Relaxed point defects in SiGeAs2Sb2 (P3m1)

Each is one defect in a periodic cell, named by the atoms that it adds and removes. Nearby atoms may have rearranged, and its site needn't be the most stable one. Unless it was free, the lattice is the bulk crystal's, which may come from another functional.

One interstitial H atom (As18Ge9HSb18Si9, charge +1), loosely relaxed in r2SCAN+rVV10:
55
Lattice="11.5088 0 0 5.7544 9.9669 0 0 0 12.8809" pbc="T T T"
H 11.547 4.161 0.264
Si 11.521 2.704 0.929
Si 3.854 2.2 1.134
Si 7.671 2.197 1.122
Si 5.754 5.539 1.147
Si 11.505 8.83 1.137
Si 9.549 5.528 1.157
Si 13.452 5.519 1.154
Si 7.605 8.892 1.151
Si 15.401 8.889 1.151
As 11.49 0.148 2.025
As 5.759 3.303 2.13
As 11.498 6.619 2.147
As 7.646 6.664 2.145
As 15.355 6.671 2.134
As 9.576 9.948 2.133
As 13.421 9.95 2.131
As 1.993 3.326 2.18
As 9.521 3.33 2.161
Sb 5.728 5.496 5.608
Sb 7.682 8.818 5.649
Sb 15.33 8.854 5.648
Sb 3.842 2.162 5.668
Sb 7.665 2.181 5.68
Sb 11.501 2.206 5.667
Sb 9.594 5.523 5.695
Sb 13.412 5.523 5.675
Sb 11.521 8.829 5.725
Sb 1.861 1.043 7.406
Sb 9.552 1.066 7.427
Sb 3.788 4.37 7.402
Sb 7.595 4.402 7.398
Sb 11.466 4.385 7.445
Sb 5.701 7.681 7.368
Sb 5.707 1.074 7.458
Sb 9.533 7.716 7.454
Sb 13.413 7.696 7.452
As 1.957 3.304 10.446
As 5.774 9.891 10.445
As 5.777 3.317 10.499
As 9.601 3.312 10.456
As 3.846 6.618 10.512
As 7.705 6.623 10.507
As 11.528 6.628 10.515
As 13.447 9.946 10.493
As 9.611 9.954 10.503
Ge 11.536 2.148 11.482
Ge 3.858 2.208 11.59
Ge 7.696 2.201 11.581
Ge 5.777 5.53 11.604
Ge 9.617 5.502 11.613
Ge 13.436 5.493 11.608
Ge 7.691 8.84 11.605
Ge 11.53 8.848 11.6
Ge 15.363 8.837 11.602

One interstitial H atom (As18Ge9HSb18Si9, charge -1), loosely relaxed in r2SCAN+rVV10:
55
Lattice="11.5088 0 0 5.7544 9.9669 0 0 0 12.8809" pbc="T T T"
H 2.154 1.223 0.268
Si 3.396 1.94 0.903
Si 5.75 5.418 1.137
Si 13.438 5.492 1.147
Si 7.673 8.797 1.137
Si 7.611 2.205 1.188
Si 11.503 2.201 1.178
Si 9.584 5.481 1.167
Si 11.504 8.814 1.156
Si 15.356 8.81 1.161
As 5.634 3.223 2.068
As 7.627 6.574 2.136
As 9.552 3.264 2.176
As 13.387 3.316 2.207
As 3.846 6.586 2.166
As 11.518 6.596 2.164
As 5.755 9.926 2.168
As 9.574 9.885 2.177
As 13.422 9.914 2.165
Sb 7.479 2.058 5.157
Sb 9.469 5.41 5.259
Sb 11.367 8.675 5.308
Sb 11.554 2.151 5.735
Sb 3.693 2.47 5.841
Sb 13.469 5.481 5.819
Sb 5.628 5.807 5.834
Sb 15.403 8.764 5.774
Sb 7.587 9.092 5.87
Sb 5.707 0.9 7.046
Sb 7.639 4.172 6.995
Sb 9.555 7.501 7.129
Sb 9.335 1.255 7.166
Sb 11.278 4.525 7.258
Sb 13.226 7.883 7.294
Sb 1.898 1.272 7.676
Sb 3.869 4.571 7.69
Sb 5.777 7.903 7.694
As 9.626 9.918 10.443
As 7.703 0 10.542
As 11.501 0.033 10.538
As 5.852 3.323 10.461
As 13.415 3.359 10.458
As 7.701 6.629 10.514
As 11.54 6.642 10.537
As 15.341 6.668 10.514
As 9.626 3.306 10.553
Ge 3.888 2.226 11.464
Ge 5.765 5.532 11.6
Ge 9.62 5.532 11.642
Ge 13.453 5.535 11.632
Ge 7.695 8.872 11.599
Ge 11.532 8.866 11.63
Ge 15.368 8.864 11.65
Ge 7.712 2.209 11.667
Ge 11.56 2.228 11.659

One interstitial H atom (As18Ge9HSb18Si9, atomic moments summing to 0.6 μB), loosely relaxed in r2SCAN+rVV10:
55
Lattice="11.5088 0 0 5.7544 9.9669 0 0 0 12.8809" pbc="T T T"
H 11.536 4.127 0.299
Si 11.526 2.685 0.92
Si 7.663 2.205 1.136
Si 3.851 2.207 1.151
Si 5.752 5.535 1.164
Si 9.548 5.523 1.168
Si 13.454 5.512 1.161
Si 11.505 8.838 1.156
Si 7.593 8.889 1.166
Si 15.406 8.886 1.159
As 11.484 0.153 2.054
As 9.564 9.952 2.147
As 13.43 9.956 2.144
As 1.978 3.324 2.196
As 5.754 3.305 2.167
As 9.536 3.32 2.166
As 11.5 6.617 2.15
As 7.644 6.66 2.166
As 15.353 6.672 2.153
Sb 5.73 5.497 5.541
Sb 3.832 2.153 5.607
Sb 7.681 2.169 5.645
Sb 7.682 8.814 5.619
Sb 15.338 8.862 5.643
Sb 11.502 2.214 5.655
Sb 9.6 5.525 5.673
Sb 13.408 5.538 5.66
Sb 11.527 8.827 5.701
Sb 3.82 4.371 7.331
Sb 7.596 4.412 7.337
Sb 5.726 7.662 7.324
Sb 1.885 1.05 7.368
Sb 5.719 1.099 7.402
Sb 9.57 1.081 7.41
Sb 11.483 4.401 7.423
Sb 9.55 7.727 7.421
Sb 13.433 7.717 7.433
As 1.961 3.312 10.466
As 5.768 3.307 10.523
As 9.578 3.324 10.465
As 3.848 6.613 10.526
As 7.691 6.618 10.526
As 11.516 6.628 10.525
As 5.766 9.876 10.469
As 9.61 9.948 10.52
As 13.427 9.943 10.509
Ge 11.525 2.156 11.477
Ge 3.85 2.2 11.617
Ge 7.691 2.196 11.605
Ge 5.772 5.521 11.631
Ge 9.613 5.506 11.637
Ge 13.425 5.503 11.628
Ge 7.693 8.836 11.63
Ge 11.521 8.84 11.628
Ge 15.345 8.833 11.62
